Relaxed structures from a DFT study of Cu on W's site at the coherent twin boundary on (112) in W (Im-3m)

They can include metastable forms and reference structures, such as a clean host or a free molecule. Learned potentials proposed many of the starting structures, and made any amorphous part.

A guest at one site (CuW167), relaxed in r2SCAN with the slip held:
168
Lattice="0 -8.9631 0 8.2331 4.4815 0 0 0 36.4246" pbc="T T T"
W 0.911 -6.722 1.218
W 3.658 -6.722 1.219
W 0.912 -2.241 1.219
W 3.655 -2.241 1.218
W 6.403 -2.241 1.22
W 6.402 2.241 1.22
W 0.003 -4.481 2.515
W 2.747 -4.481 2.512
W 5.489 -4.48 2.513
W 0.003 -0.001 2.515
W 2.747 0 2.512
W 5.489 -0.002 2.513
W 1.837 -6.722 3.809
W 1.833 -2.241 3.812
W 4.579 -2.241 3.811
W 7.32 -2.241 3.803
W 4.577 2.241 3.819
W 7.32 2.241 3.808
W 0.924 -4.481 5.091
W 3.671 -4.484 5.097
W 6.416 -4.479 5.098
W 0.924 0 5.091
W 3.671 0.002 5.097
W 6.416 -0.002 5.098
W 0.012 -6.722 6.391
W 2.728 -6.722 6.405
W 0.001 -2.241 6.396
W 2.741 -2.241 6.393
W 5.488 -2.241 6.396
W 5.499 2.241 6.405
W 1.841 -4.492 7.67
W 4.58 -4.485 7.652
W 7.344 -4.46 7.676
W 1.841 0.011 7.67
W 4.58 0.003 7.652
W 7.344 -0.021 7.676
Cu 0.831 -6.722 9.022
W 3.63 -6.722 9.022
W 0.906 -2.241 9.022
W 3.667 -2.241 9.022
W 6.347 -2.241 9.022
W 6.401 2.241 9.022
W 1.841 -4.492 10.375
W 4.58 -4.485 10.393
W 7.344 -4.46 10.368
W 1.841 0.011 10.375
W 4.58 0.003 10.393
W 7.344 -0.021 10.368
W 2.728 -6.722 11.639
W 0.001 -2.241 11.649
W 5.488 -2.241 11.649
W 5.499 2.241 11.64
W 0.012 -6.722 11.653
W 2.741 -2.241 11.651
W 3.671 -4.484 12.948
W 6.416 -4.479 12.947
W 3.671 0.002 12.948
W 6.416 -0.002 12.947
W 0.924 -4.481 12.954
W 0.924 0 12.954
W 1.837 -6.722 14.235
W 1.833 -2.241 14.233
W 4.579 -2.241 14.234
W 7.32 -2.241 14.242
W 4.577 2.241 14.226
W 7.32 2.241 14.236
W 0.003 -4.481 15.529
W 2.747 -4.481 15.533
W 5.489 -4.48 15.532
W 0.003 -0.001 15.529
W 2.747 0 15.533
W 5.489 -0.002 15.532
W 0.911 -6.722 16.827
W 3.658 -6.722 16.826
W 0.912 -2.241 16.826
W 3.655 -2.241 16.826
W 6.403 -2.241 16.824
W 6.402 2.241 16.825
W 1.826 -4.482 18.121
W 4.572 -4.481 18.122
W 7.314 -4.482 18.123
W 1.826 0 18.121
W 4.572 -0.001 18.122
W 7.314 0.001 18.123
W 2.74 -6.722 19.417
W 2.739 -2.241 19.418
W 5.483 -2.241 19.417
W 8.228 -2.241 19.417
W 5.483 2.241 19.419
W 8.229 2.241 19.418
W 0.908 -4.482 20.714
W 3.652 -4.482 20.714
W 6.398 -4.482 20.714
W 0.908 0 20.714
W 3.652 0 20.714
W 6.398 0.001 20.714
W 1.821 -6.722 22.011
W 1.821 -2.241 22.011
W 4.566 -2.241 22.01
W 7.31 -2.241 22.011
W 4.565 2.241 22.01
W 7.31 2.241 22.011
W 2.734 -4.482 23.298
W 5.478 -4.481 23.299
W 8.223 -4.482 23.299
W 2.734 0 23.298
W 5.478 0 23.299
W 8.223 0 23.299
W 0.919 -6.722 24.599
W 3.663 -6.722 24.599
W 0.919 -2.241 24.599
W 3.663 -2.241 24.599
W 6.408 -2.241 24.599
W 6.408 2.241 24.599
W 1.83 -4.481 25.864
W 4.574 -4.482 25.863
W 7.319 -4.481 25.863
W 1.83 0 25.864
W 4.574 0 25.863
W 7.319 0 25.863
W 0.028 -6.722 27.235
W 2.774 -6.722 27.235
W 0.029 -2.241 27.235
W 2.774 -2.241 27.235
W 5.518 -2.241 27.235
W 5.517 2.241 27.235
W 1.83 -4.481 28.606
W 4.574 -4.482 28.606
W 7.319 -4.481 28.606
W 1.83 0 28.606
W 4.574 0 28.606
W 7.319 0 28.606
W 0.919 -6.722 29.87
W 3.663 -6.722 29.87
W 0.919 -2.241 29.871
W 3.663 -2.241 29.87
W 6.408 -2.241 29.87
W 6.408 2.241 29.87
W 2.734 -4.482 31.171
W 5.478 -4.481 31.171
W 8.223 -4.482 31.171
W 2.734 0 31.171
W 5.478 0 31.171
W 8.223 0 31.171
W 1.821 -6.722 32.458
W 1.821 -2.241 32.458
W 4.566 -2.241 32.459
W 7.31 -2.241 32.458
W 4.565 2.241 32.459
W 7.31 2.241 32.459
W 0.908 -4.482 33.755
W 3.652 -4.482 33.755
W 6.398 -4.482 33.755
W 0.908 0 33.755
W 3.652 0 33.755
W 6.398 0.001 33.755
W 2.74 -6.722 35.052
W 2.739 -2.241 35.052
W 5.483 -2.241 35.052
W 8.228 -2.241 35.052
W 5.483 2.241 35.051
W 8.229 2.241 35.052
W 1.826 -4.482 36.348
W 4.572 -4.481 36.348
W 7.314 -4.482 36.346
W 1.826 0 36.348
W 4.572 -0.001 36.348
W 7.314 0.001 36.346

A guest at one site (CuW167), relaxed in r2SCAN with the slip held:
168
Lattice="0 -8.9631 0 8.2331 4.4815 0 0 0 36.4246" pbc="T T T"
W 0.916 -6.721 1.223
W 3.661 -6.723 1.223
W 0.916 -2.242 1.223
W 3.661 -2.241 1.223
W 6.405 -2.243 1.222
W 6.405 2.243 1.222
W 0 -4.482 2.516
W 2.748 -4.482 2.521
W 5.494 -4.482 2.517
W 0.005 0 2.516
W 2.75 0 2.514
W 5.485 0 2.528
W 1.839 -6.722 3.813
W 1.839 -2.241 3.813
W 4.584 -2.235 3.815
W 7.325 -2.237 3.81
W 4.584 2.235 3.815
W 7.325 2.237 3.81
W 0.923 -4.482 5.099
W 3.678 -4.482 5.092
W 6.414 -4.482 5.103
W 0.918 0 5.08
W 3.64 0 5.137
W 6.425 0 5.11
W 0.021 -6.755 6.409
W 2.75 -6.721 6.403
W 0.021 -2.208 6.409
W 2.75 -2.242 6.403
W 5.495 -2.238 6.394
W 5.495 2.238 6.394
W 1.839 -4.482 7.637
Cu 1.84 0 7.613
W 4.594 -4.482 7.666
W 7.332 -4.482 7.664
W 4.588 0 7.662
W 7.335 0 7.669
W 0.892 -6.73 9.024
W 3.643 -6.735 8.991
W 0.892 -2.233 9.024
W 3.643 -2.228 8.991
W 6.395 -2.244 9.027
W 6.395 2.244 9.027
W 1.835 0 10.3
W 1.832 -4.482 10.376
W 4.565 -4.482 10.386
W 7.321 -4.482 10.395
W 4.588 0 10.387
W 7.326 0 10.391
W 0.003 -6.725 11.638
W 2.741 -6.732 11.645
W 0.003 -2.238 11.638
W 2.741 -2.231 11.645
W 5.485 -2.241 11.651
W 5.485 2.241 11.651
W 0.926 -4.482 12.944
W 3.663 -4.482 12.943
W 6.41 -4.482 12.949
W 0.922 0 12.932
W 3.661 0 12.932
W 6.416 0 12.949
W 1.836 -6.723 14.229
W 1.836 -2.24 14.229
W 4.579 -2.24 14.234
W 7.325 -2.241 14.234
W 4.579 2.24 14.234
W 7.325 2.241 14.234
W 0.004 -4.482 15.53
W 2.747 -4.482 15.527
W 5.49 -4.482 15.53
W 0.005 0 15.527
W 2.745 0 15.527
W 5.49 0 15.527
W 0.916 -6.722 16.825
W 3.66 -6.723 16.825
W 0.916 -2.241 16.825
W 3.66 -2.24 16.825
W 6.405 -2.242 16.825
W 6.405 2.242 16.825
W 1.83 -4.482 18.122
W 4.574 -4.482 18.12
W 7.318 -4.482 18.12
W 1.83 0 18.12
W 4.574 0 18.12
W 7.318 0 18.12
W 2.744 -6.723 19.416
W 2.744 -2.24 19.416
W 5.488 -2.241 19.417
W 8.232 -2.241 19.417
W 5.488 2.241 19.417
W 8.232 2.241 19.417
W 0.912 -4.482 20.713
W 3.656 -4.482 20.714
W 6.4 -4.482 20.713
W 0.912 0 20.713
W 3.656 0 20.713
W 6.401 0 20.713
W 1.824 -6.722 22.011
W 1.824 -2.241 22.011
W 4.568 -2.241 22.01
W 7.313 -2.24 22.011
W 4.568 2.241 22.01
W 7.313 2.24 22.011
W 2.735 -4.482 23.298
W 5.48 -4.482 23.298
W 8.224 -4.482 23.298
W 2.735 0 23.298
W 5.48 0 23.298
W 8.224 0 23.298
W 0.918 -6.722 24.6
W 3.662 -6.723 24.599
W 0.918 -2.241 24.6
W 3.662 -2.24 24.599
W 6.406 -2.241 24.599
W 6.406 2.241 24.599
W 1.827 -4.482 25.865
W 4.571 -4.482 25.864
W 7.315 -4.482 25.864
W 1.826 0 25.865
W 4.571 0 25.865
W 7.315 0 25.865
W 0.015 -6.723 27.236
W 2.76 -6.722 27.236
W 0.015 -2.24 27.236
W 2.76 -2.241 27.236
W 5.505 -2.241 27.237
W 5.505 2.241 27.237
W 1.821 -4.482 28.609
W 4.566 -4.482 28.607
W 7.311 -4.482 28.607
W 1.822 0 28.608
W 4.565 0 28.607
W 7.31 0 28.609
W 0.913 -6.722 29.873
W 3.658 -6.722 29.872
W 0.913 -2.241 29.873
W 3.658 -2.241 29.872
W 6.402 -2.24 29.872
W 6.402 2.24 29.872
W 2.731 -4.482 31.173
W 5.476 -4.482 31.173
W 8.219 -4.482 31.174
W 2.731 0 31.174
W 5.474 0 31.174
W 8.219 0 31.174
W 1.82 -6.722 32.461
W 1.82 -2.241 32.461
W 4.564 -2.241 32.462
W 7.309 -2.24 32.462
W 4.564 2.241 32.462
W 7.309 2.24 32.462
W 0.909 -4.482 33.76
W 3.652 -4.482 33.759
W 6.397 -4.482 33.76
W 0.909 0 33.76
W 3.653 0 33.76
W 6.397 0 33.758
W 2.741 -6.723 35.056
W 2.741 -2.24 35.056
W 5.485 -2.242 35.055
W 8.229 -2.24 35.054
W 5.485 2.242 35.055
W 8.229 2.24 35.054
W 1.828 -4.482 36.351
W 4.57 -4.482 36.352
W 7.317 -4.482 36.351
W 1.828 0 36.353
W 4.574 0 36.352
W 7.315 0 36.352

A guest at one site (CuW167), relaxed in r2SCAN with the slip held:
168
Lattice="0 -8.9631 0 8.2331 4.4815 0 0 0 36.4246" pbc="T T T"
W 0.918 -6.722 1.216
W 3.655 -6.722 1.226
W 0.916 -2.241 1.221
W 3.662 -2.241 1.219
W 6.405 -2.241 1.22
W 6.403 2.241 1.218
W 0.005 -4.481 2.512
W 2.751 -4.485 2.511
W 5.491 -4.483 2.511
W 0.005 0 2.512
W 2.751 0.003 2.511
W 5.491 0.002 2.511
W 1.817 -6.722 3.832
W 1.839 -2.241 3.803
W 4.58 -2.241 3.813
W 7.323 -2.241 3.8
W 4.594 2.241 3.816
W 7.32 2.241 3.805
W 0.926 -4.471 5.087
W 3.669 -4.485 5.091
W 6.434 -4.454 5.108
W 0.926 -0.011 5.087
W 3.669 0.004 5.091
W 6.434 -0.027 5.108
Cu 0.029 -6.722 6.376
W 2.754 -6.722 6.382
W 2.736 -2.241 6.396
W 5.481 -2.241 6.391
W 5.493 2.241 6.394
W 8.225 2.241 6.387
W 1.804 -4.51 7.625
W 1.804 0.029 7.625
W 4.58 -4.479 7.652
W 7.316 -4.475 7.661
W 4.58 -0.002 7.652
W 7.316 -0.007 7.661
W 0.907 -6.722 9.008
W 3.652 -6.722 9.015
W 0.9 -2.241 9.012
W 3.632 -2.241 9.01
W 6.389 -2.241 9.004
W 6.387 2.241 9.025
W 1.838 -4.488 10.375
W 4.58 -4.482 10.389
W 7.326 -4.486 10.384
W 1.838 0.007 10.375
W 4.58 0 10.389
W 7.326 0.005 10.384
W 0.002 -2.241 11.646
W 2.741 -2.241 11.65
W 5.49 -2.241 11.647
W 8.228 -2.241 11.64
W 2.742 -6.722 11.65
W 5.487 2.241 11.655
W 0.925 -4.482 12.947
W 3.669 -4.48 12.947
W 6.415 -4.481 12.949
W 0.925 0.001 12.947
W 3.669 -0.002 12.947
W 6.415 0 12.949
W 1.835 -6.722 14.234
W 1.836 -2.241 14.236
W 4.58 -2.241 14.235
W 7.325 -2.241 14.236
W 4.58 2.241 14.238
W 7.326 2.241 14.237
W 0.004 -4.482 15.533
W 2.748 -4.481 15.533
W 5.492 -4.481 15.532
W 0.004 0 15.533
W 2.748 -0.001 15.533
W 5.492 0 15.532
W 0.916 -6.722 16.828
W 3.66 -6.722 16.828
W 0.915 -2.241 16.828
W 3.66 -2.241 16.828
W 6.404 -2.241 16.828
W 6.405 2.241 16.829
W 1.829 -4.482 18.124
W 4.574 -4.482 18.124
W 7.317 -4.481 18.124
W 1.829 0 18.124
W 4.574 0.001 18.124
W 7.317 0 18.124
W 2.742 -6.722 19.42
W 2.743 -2.241 19.42
W 5.487 -2.241 19.42
W 8.231 -2.241 19.42
W 5.487 2.241 19.42
W 8.231 2.241 19.42
W 0.911 -4.481 20.716
W 3.655 -4.482 20.716
W 6.4 -4.481 20.716
W 0.911 0 20.716
W 3.655 0 20.716
W 6.4 0 20.716
W 1.823 -6.722 22.012
W 1.823 -2.241 22.012
W 4.567 -2.241 22.012
W 7.312 -2.241 22.013
W 4.567 2.241 22.012
W 7.311 2.241 22.013
W 2.734 -4.482 23.3
W 5.479 -4.481 23.3
W 8.223 -4.482 23.3
W 2.734 0 23.3
W 5.479 0 23.3
W 8.223 0 23.3
W 0.916 -6.722 24.601
W 3.661 -6.722 24.601
W 0.916 -2.241 24.601
W 3.66 -2.241 24.601
W 6.405 -2.241 24.601
W 6.405 2.241 24.601
W 1.825 -4.481 25.866
W 4.569 -4.482 25.866
W 7.313 -4.481 25.866
W 1.825 0 25.866
W 4.569 0 25.866
W 7.313 0 25.866
W 0.014 -6.722 27.236
W 2.759 -6.722 27.237
W 0.015 -2.241 27.238
W 2.759 -2.241 27.237
W 5.504 -2.241 27.238
W 5.503 2.241 27.237
W 1.824 -4.482 28.608
W 4.569 -4.482 28.607
W 7.313 -4.482 28.608
W 1.824 0 28.608
W 4.569 0 28.607
W 7.313 0 28.608
W 0.916 -6.722 29.873
W 3.66 -6.722 29.873
W 0.916 -2.241 29.872
W 3.66 -2.241 29.873
W 6.404 -2.241 29.872
W 6.404 2.241 29.873
W 2.734 -4.482 31.173
W 5.478 -4.482 31.173
W 8.222 -4.482 31.173
W 2.734 0 31.173
W 5.478 0.001 31.173
W 8.222 0 31.173
W 1.823 -6.722 32.461
W 1.822 -2.241 32.461
W 4.567 -2.241 32.462
W 7.312 -2.241 32.462
W 4.567 2.241 32.46
W 7.312 2.241 32.461
W 0.912 -4.482 33.758
W 3.657 -4.481 33.758
W 6.4 -4.483 33.757
W 0.912 0 33.758
W 3.657 -0.001 33.758
W 6.4 0.001 33.757
W 2.746 -6.722 35.055
W -0.001 -2.241 35.053
W 2.742 -2.241 35.054
W 5.489 -2.241 35.055
W 8.231 -2.241 35.055
W 5.488 2.241 35.055
W 1.831 -4.482 36.348
W 4.576 -4.479 36.348
W 7.32 -4.482 36.349
W 1.831 0 36.348
W 4.576 -0.003 36.348
W 7.32 0 36.349

A guest at one site (CuW167), relaxed in r2SCAN with the slip held:
168
Lattice="0 -8.9631 0 8.2331 4.4815 0 0 0 36.4246" pbc="T T T"
Cu 0.916 -6.722 1.211
W 3.669 -6.722 1.211
W 0.917 -2.241 1.212
W 3.665 -2.241 1.216
W 6.399 -2.241 1.212
W 6.401 2.241 1.206
W 0.001 -4.472 2.504
W 2.728 -4.508 2.487
W 5.497 -4.48 2.504
W 0.001 -0.01 2.504
W 2.728 0.027 2.487
W 5.497 -0.002 2.504
W 1.838 -6.722 3.803
W 1.841 -2.241 3.798
W 4.568 -2.241 3.788
W 7.347 -2.241 3.766
W 4.581 2.241 3.796
W 7.324 2.241 3.798
W 0.924 -4.482 5.08
W 3.671 -4.479 5.083
W 6.411 -4.478 5.083
W 0.924 0.001 5.08
W 3.671 -0.003 5.083
W 6.411 -0.003 5.083
W 2.74 -6.722 6.383
W 2.744 -2.241 6.38
W 5.495 -2.241 6.37
W 8.229 -2.241 6.383
W 5.485 2.241 6.378
W 8.231 2.241 6.377
W 1.834 -4.48 7.642
W 4.575 -4.483 7.645
W 7.322 -4.482 7.646
W 1.834 -0.002 7.642
W 4.575 0.001 7.645
W 7.322 0.001 7.646
W 0.902 -6.722 9.016
W 3.645 -6.722 9.008
W 0.904 -2.241 9.016
W 3.647 -2.241 9.015
W 6.39 -2.241 9.013
W 6.393 2.241 9.013
W 1.837 -4.481 10.386
W 4.583 -4.481 10.386
W 7.326 -4.481 10.387
W 1.837 0 10.386
W 4.583 0 10.386
W 7.326 -0.001 10.387
W 2.745 -6.722 11.649
W 5.488 2.241 11.649
W 8.232 2.241 11.65
W 0 -6.722 11.652
W 2.744 -2.241 11.65
W 5.488 -2.241 11.65
W 0.926 -4.482 12.951
W 3.67 -4.482 12.951
W 6.415 -4.482 12.952
W 0.926 0 12.951
W 3.67 0 12.951
W 6.415 0 12.952
W 1.836 -6.722 14.239
W 1.836 -2.241 14.239
W 4.581 -2.241 14.239
W 7.325 -2.241 14.239
W 4.581 2.241 14.239
W 7.325 2.241 14.239
W 0.004 -4.482 15.536
W 2.748 -4.482 15.536
W 5.492 -4.482 15.536
W 0.004 0 15.536
W 2.748 0 15.536
W 5.492 0 15.536
W 0.916 -6.722 16.831
W 3.66 -6.722 16.831
W 0.916 -2.241 16.831
W 3.66 -2.241 16.832
W 6.404 -2.241 16.832
W 6.405 2.241 16.831
W 1.829 -4.482 18.127
W 4.574 -4.482 18.127
W 7.318 -4.481 18.127
W 1.829 0 18.127
W 4.574 0 18.127
W 7.318 0 18.127
W 2.742 -6.722 19.423
W 2.743 -2.241 19.423
W 5.487 -2.241 19.423
W 8.231 -2.241 19.423
W 5.487 2.241 19.423
W 8.231 2.241 19.423
W 0.911 -4.481 20.719
W 3.655 -4.481 20.719
W 6.399 -4.482 20.719
W 0.911 0 20.719
W 3.655 0 20.719
W 6.399 0 20.719
W 1.822 -6.722 22.016
W 1.822 -2.241 22.016
W 4.567 -2.241 22.016
W 7.311 -2.241 22.016
W 4.567 2.241 22.016
W 7.311 2.241 22.016
W 2.733 -4.482 23.303
W 5.477 -4.482 23.303
W 8.222 -4.481 23.303
W 2.733 0 23.303
W 5.477 0 23.303
W 8.222 0 23.303
W 0.915 -6.722 24.605
W 3.659 -6.722 24.604
W 0.915 -2.241 24.604
W 3.66 -2.241 24.604
W 6.404 -2.241 24.604
W 6.404 2.241 24.604
W 1.823 -4.482 25.869
W 4.568 -4.482 25.868
W 7.312 -4.481 25.869
W 1.823 0.001 25.869
W 4.568 0 25.868
W 7.312 0 25.869
W 0.013 -6.722 27.244
W 2.757 -6.722 27.24
W 0.012 -2.241 27.24
W 2.756 -2.241 27.241
W 5.501 -2.241 27.242
W 5.5 2.241 27.239
W 1.823 -4.481 28.613
W 4.568 -4.481 28.611
W 7.313 -4.483 28.609
W 1.823 -0.001 28.613
W 4.568 -0.001 28.611
W 7.313 0.002 28.609
W 0.915 -6.722 29.877
W 3.662 -6.722 29.877
W 0.916 -2.241 29.877
W 3.658 -2.241 29.876
W 6.404 -2.241 29.878
W 6.404 2.241 29.878
W 2.735 -4.482 31.176
W 5.479 -4.479 31.175
W 8.224 -4.482 31.178
W 2.735 0 31.176
W 5.479 -0.003 31.175
W 8.224 0 31.178
W 1.825 -6.722 32.462
W 1.824 -2.241 32.466
W 4.568 -2.241 32.466
W 7.313 -2.241 32.464
W 4.561 2.241 32.473
W 7.31 2.241 32.463
W 0.913 -4.481 33.76
W 3.659 -4.485 33.758
W 6.399 -4.484 33.758
W 0.913 0 33.76
W 3.659 0.003 33.758
W 6.399 0.003 33.758
W 8.23 -2.241 35.045
W 2.719 -6.722 35.084
W 2.744 -2.241 35.051
W 5.486 -2.241 35.054
W 5.502 2.241 35.061
W 8.228 2.241 35.051
W 1.833 -4.472 36.342
W 4.57 -4.483 36.342
W 1.833 -0.009 36.342
W 4.57 0.002 36.342
W 7.341 -4.454 36.36
W 7.341 -0.028 36.36

A guest at one site (CuW167), relaxed in r2SCAN with the slip held:
168
Lattice="0 -8.9631 0 8.2331 4.4815 0 0 0 36.4246" pbc="T T T"
W 0.912 -6.712 1.209
W 3.638 -6.75 1.192
W 0.912 -2.251 1.209
W 3.638 -2.213 1.192
W 6.409 -2.243 1.209
W 6.409 2.243 1.209
W 0.003 -4.482 2.502
W 2.752 -4.482 2.501
W 5.48 -4.482 2.491
W 0.027 0 2.468
W 2.746 0 2.508
W 5.493 0 2.498
W 1.836 -6.723 3.794
W 1.836 -2.24 3.794
W 4.581 -2.243 3.796
W 7.322 -2.244 3.796
W 4.581 2.243 3.796
W 7.322 2.244 3.796
W 0.925 -4.482 5.077
W 3.671 -4.482 5.081
W 6.42 -4.482 5.072
W 0.922 0 5.082
W 3.671 0 5.08
W 6.412 0 5.078
W 2.741 -6.723 6.378
W 2.741 -2.24 6.378
W 5.487 -2.238 6.383
W 8.23 -2.24 6.38
W 5.487 2.238 6.383
W 8.23 2.24 6.38
W 1.837 -4.482 7.645
W 4.579 -4.482 7.643
W 7.322 -4.482 7.644
W 1.835 0 7.641
W 4.578 0 7.644
W 7.327 0 7.644
W 0.904 -6.723 9.015
W 3.648 -6.722 9.017
W 0.904 -2.24 9.015
W 3.648 -2.241 9.017
W 6.391 -2.24 9.014
W 6.391 2.24 9.014
W 1.837 -4.482 10.387
W 4.583 -4.482 10.387
W 7.327 -4.482 10.387
W 1.839 0 10.386
W 4.583 0 10.387
W 7.327 0 10.386
W 0.001 -6.723 11.651
W 2.745 -6.722 11.651
W 0.001 -2.241 11.651
W 2.745 -2.241 11.651
W 5.49 -2.241 11.652
W 5.49 2.241 11.652
W 0.927 -4.482 12.953
W 3.671 -4.482 12.953
W 6.416 -4.482 12.953
W 0.927 0 12.952
W 3.672 0 12.952
W 6.416 0 12.953
W 1.837 -6.722 14.24
W 1.837 -2.241 14.24
W 4.582 -2.241 14.24
W 7.326 -2.241 14.24
W 4.582 2.241 14.24
W 7.326 2.241 14.24
W 0.005 -4.482 15.537
W 2.749 -4.482 15.537
W 5.493 -4.482 15.537
W 0.005 0 15.537
W 2.749 0 15.537
W 5.493 0 15.537
W 0.917 -6.722 16.833
W 3.661 -6.722 16.833
W 0.917 -2.241 16.833
W 3.661 -2.241 16.833
W 6.405 -2.241 16.833
W 6.405 2.241 16.833
W 1.83 -4.482 18.128
W 4.574 -4.482 18.128
W 7.318 -4.482 18.129
W 1.83 0 18.128
W 4.574 0 18.128
W 7.318 0 18.129
W 2.743 -6.722 19.424
W 2.743 -2.241 19.424
W 5.487 -2.241 19.424
W 8.231 -2.241 19.424
W 5.487 2.241 19.424
W 8.231 2.241 19.424
W 0.91 -4.482 20.72
W 3.654 -4.482 20.72
W 6.399 -4.482 20.72
W 0.91 0 20.72
W 3.654 0 20.72
W 6.399 0 20.72
W 1.822 -6.722 22.017
W 1.822 -2.241 22.017
W 4.566 -2.241 22.017
W 7.311 -2.241 22.017
W 4.566 2.241 22.017
W 7.311 2.241 22.017
W 2.732 -4.482 23.304
W 5.476 -4.482 23.304
W 8.221 -4.482 23.305
W 2.732 0 23.305
W 5.476 0 23.304
W 8.221 0 23.304
W 0.914 -6.722 24.606
W 3.658 -6.723 24.606
W 0.914 -2.241 24.606
W 3.658 -2.241 24.606
W 6.402 -2.24 24.605
W 6.402 2.24 24.605
W 1.822 -4.482 25.87
W 4.566 -4.482 25.871
W 7.309 -4.482 25.87
W 1.82 0 25.871
W 4.565 0 25.87
W 7.309 0 25.87
W 0.011 -6.722 27.24
W 2.755 -6.723 27.242
W 0.011 -2.241 27.24
W 2.755 -2.24 27.242
W 5.501 -2.242 27.243
W 5.501 2.242 27.243
W 1.823 -4.482 28.612
W 4.565 -4.482 28.613
W 7.314 -4.482 28.613
W 1.824 0 28.616
W 4.571 0 28.613
W 7.314 0 28.614
W 0.918 -6.723 29.878
W 3.662 -6.722 29.877
W 0.918 -2.24 29.878
W 3.662 -2.241 29.877
W 6.405 -2.243 29.874
W 6.405 2.243 29.874
W 2.734 -4.482 31.18
W 5.48 -4.482 31.179
W 8.221 -4.482 31.177
W 2.737 0 31.175
W 5.472 0 31.185
W 8.221 0 31.176
W 1.824 -6.723 32.463
W 1.824 -2.24 32.463
W 4.57 -2.238 32.461
W 7.311 -2.239 32.461
W 4.57 2.238 32.461
W 7.311 2.239 32.461
W 0.913 0 33.749
W 0.907 -4.482 33.756
W 3.656 -4.482 33.755
W 6.399 -4.482 33.759
W 3.633 0 33.789
W 6.413 0 33.766
W 2.747 -6.712 35.048
W 2.747 -2.251 35.048
W 5.483 -2.239 35.048
W 5.483 2.239 35.048
W 0.021 -6.75 35.065
W 0.021 -2.213 35.065
W 1.83 -4.482 36.341
W 4.577 -4.482 36.345
W 7.311 -4.482 36.341
Cu 1.83 0 36.341
W 4.581 0 36.341
W 7.315 0 36.336
